Relaxed surfaces of VCu3S2Se2 (Cmm2)

Miller indices refer to the conventional cell with roughly a = 7.7 Å, b = 7.8 Å, c = 5.5 Å. A slab's termination, or an adsorbate's site, needn't be the most stable one. Unless it was free, the lattice is the bulk crystal's, which may come from another functional.

A (110) slab (18 Cu, 12 S, 12 Se and 6 V atoms), relaxed in r2SCAN:
48
Lattice="7.7469 0 0 0.0102 7.7469 0 0 0 30.9945" pbc="T T F"
Cu 0.041 0.078 7.569
Se 3.884 2.023 8.598
Se 0.015 5.807 8.638
S 0.011 1.858 8.802
S 3.89 5.67 8.766
Cu 1.949 1.949 10.011
Cu 5.801 1.88 10.013
V 3.885 3.873 9.977
Cu 2.008 5.795 10.016
Cu 5.749 5.864 10.024
V 0.014 7.741 10.071
S 2.063 3.863 11.249
S 5.938 7.738 11.284
Se 5.78 3.86 11.385
Se 1.905 7.735 11.422
Cu 3.779 3.843 12.739
Cu 7.652 7.713 12.778
Se 3.751 1.844 14.105
Se 7.626 5.714 14.124
S 3.754 5.554 14.24
S 7.621 1.68 14.263
Cu 1.776 1.83 15.497
Cu 5.704 1.762 15.5
V 3.75 3.734 15.485
Cu 1.849 5.648 15.495
Cu 5.64 5.718 15.497
V 7.626 7.605 15.51
S 1.928 3.731 16.731
S 5.806 7.603 16.755
Se 5.641 3.731 16.87
Se 1.769 7.601 16.889
Cu 3.641 3.708 18.216
Cu 7.517 7.576 18.256
Se 3.617 1.708 19.573
Se 7.497 5.575 19.609
S 7.489 1.545 19.746
S 3.619 5.422 19.71
V 3.614 3.599 20.923
Cu 5.557 1.602 20.978
Cu 1.656 1.657 20.983
Cu 1.73 5.551 20.982
Cu 5.493 5.608 20.97
V 7.487 7.47 21.017
S 1.75 3.594 22.192
S 5.69 7.468 22.228
Se 5.548 3.596 22.357
Se 1.589 7.468 22.397
Cu 3.529 3.562 23.425

A (110) slab (9 Cu, 6 S, 6 Se and 3 V atoms), relaxed in r2SCAN with the first 8 atoms held:
24
Lattice="5.4743 0 0 0 5.4815 0 0 0 29.6381" pbc="T T F"
Cu 5.425 5.386 12.758
Se 1.347 3.955 14.115
S 4.198 1.099 14.252
Cu 5.425 2.549 15.497
V 0.009 5.29 15.497
Cu 2.785 5.29 15.497
S 4.198 4 16.743
Se 1.347 1.144 16.88
Cu 5.449 0.088 7.503
Se 1.383 4.118 8.558
S 4.174 1.326 8.73
V 0.015 0.005 10.036
Cu 2.786 0.001 9.982
Cu 5.437 2.749 9.986
S 4.202 4.195 11.248
Se 1.355 1.339 11.389
Cu 5.427 5.189 18.237
Se 1.355 3.764 19.581
S 4.194 0.917 19.712
Cu 5.423 2.36 20.986
V 0.005 5.101 20.973
Cu 2.78 5.116 20.989
S 4.227 3.846 22.193
Se 1.295 0.913 22.355

A (021) slab (12 Cu, 8 S, 8 Se and 4 V atoms), relaxed in r2SCAN with the first 16 atoms held:
32
Lattice="7.7469 0 0 -3.7329 6.7882 0 0 0 25.5338" pbc="T T F"
Cu 0.033 2.271 10.406
Cu 2.04 5.665 10.406
Cu -1.765 5.624 10.462
Se 2.032 3.38 11.188
Se -3.726 6.784 11.218
S -1.679 3.491 11.268
S 0.146 6.578 11.268
V 0.141 4.497 12.002
Cu -1.839 3.378 13.532
Cu 0.168 6.772 13.532
Cu 2.104 3.337 13.588
Se 5.9 1.092 14.314
Se 0.142 4.497 14.344
S 2.189 1.203 14.394
S 4.015 4.29 14.394
V 4.01 2.21 15.128
Se 3.892 2.279 6.845
Cu 2.009 1.233 7.644
Cu 3.901 4.433 7.644
Cu 5.742 1.186 7.657
Se -1.838 5.668 8.05
S 0 2.089 8.14
S 2.183 5.782 8.14
V 0 0 8.869
Cu 5.977 1.047 16.709
Cu 2.029 1.077 16.657
Cu 4.047 4.491 16.657
Se 4.01 2.21 17.472
Se -1.735 5.607 17.534
S 0.141 1.964 17.562
S 2.361 5.719 17.562
V -3.603 6.712 18.176

A (201) slab (12 Cu, 8 S, 8 Se and 4 V atoms), relaxed in r2SCAN with the first 16 atoms held:
32
Lattice="7.6155 0 0 3.8077 6.7466 0 0 0 25.7816" pbc="T T F"
V 7.615 4.449 10.48
S 7.615 2.358 11.184
Se 5.693 5.535 11.262
Se 9.538 5.535 11.262
S 3.808 2.15 11.473
Cu 1.904 3.25 12.045
Cu 5.712 3.25 12.045
Cu 7.615 6.702 12.103
V 3.808 2.144 13.679
S 3.808 0.054 14.383
Se 1.886 3.23 14.461
Se 5.73 3.23 14.461
S 3.808 6.592 14.672
Cu 1.904 0.945 15.245
Cu 5.712 0.945 15.245
Cu 3.808 4.398 15.302
V 3.808 6.745 7.357
S 3.808 4.697 7.943
Se 1.891 1.078 7.974
Se 5.724 1.078 7.974
S 7.615 4.455 8.274
Cu 5.709 5.562 8.847
Cu 9.522 5.562 8.847
Cu 7.615 2.252 8.899
V 3.808 6.587 16.887
S 3.808 4.489 17.586
Se 1.924 0.928 17.67
Se 5.691 0.928 17.67
Cu 7.615 2.256 18.083
Cu 5.826 5.32 18.074
Cu 9.405 5.32 18.074
S 7.615 4.313 18.767
